Relaxed crystal structures

LaCdSbO (P4/nmm), relaxed in r2SCAN+rVV10:
{"group": "P4/nmm", "origin": 2, "cell": {"a": 4.33, "c": 9.695}, "sites": [["La", "2c", 0.25, 0.25, 0.3864], ["Cd", "2a", 0.75, 0.25, 0], ["Sb", "2c", 0.25, 0.25, 0.8016], ["O", "2b", 0.75, 0.25, 0.5]]}

LaAlSiTe (P-3m1), relaxed in r2SCAN+rVV10:
{"group": "P-3m1", "cell": {"a": 4.329, "c": 14.103}, "sites": [["Al", "2d", "1/3", "2/3", 0.0674], ["Si", "2d", "1/3", "2/3", 0.8861], ["La", "2c", 0, 0, 0.2598], ["Te", "2d", "1/3", "2/3", 0.3874]]}

RbLaO2 (R-3m), relaxed in r2SCAN+rVV10:
{"group": "R-3m", "cell": {"a": 3.725, "c": 19.455}, "sites": [["Rb", "3a", 0, 0, 0], ["La", "3b", 0, 0, 0.5], ["O", "6c", 0, 0, 0.2279]]}

LiLaO2 (P3m1), relaxed in r2SCAN+rVV10:
{"group": "P3m1", "cell": {"a": 3.67, "c": 5.301}, "sites": [["La", "1a", 0, 0, 0], ["O", "1b", "1/3", "2/3", 0.2529], ["O", "1c", "2/3", "1/3", 0.8029], ["Li", "1c", "2/3", "1/3", 0.4572]]}

LaAuO2 (Cmcm), relaxed in r2SCAN+rVV10:
{"group": "Cmcm", "cell": {"a": 4.033, "b": 17.203, "c": 3.995}, "sites": [["La", "4c", 0, 0.3242, 0.25], ["O", "4c", 0, 0.7596, 0.25], ["O", "4c", 0, 0.5847, 0.25], ["Au", "4c", 0, 0.0605, 0.25]]}

KLaO2 (P63/mmc), relaxed in r2SCAN+rVV10:
{"group": "P6_3/mmc", "cell": {"a": 3.693, "c": 12.458}, "sites": [["La", "2a", 0, 0, 0], ["K", "2d", "1/3", "2/3", 0.75], ["O", "4f", "1/3", "2/3", 0.0969]]}

LaAuO2 (Pmmn), relaxed in r2SCAN+rVV10:
{"group": "Pmmn", "origin": 2, "cell": {"a": 4.036, "b": 3.968, "c": 8.563}, "sites": [["La", "2a", 0.25, 0.25, 0.149], ["O", "2b", 0.25, 0.75, 0.9818], ["O", "2b", 0.25, 0.75, 0.3355], ["Au", "2a", 0.25, 0.25, 0.6173]]}
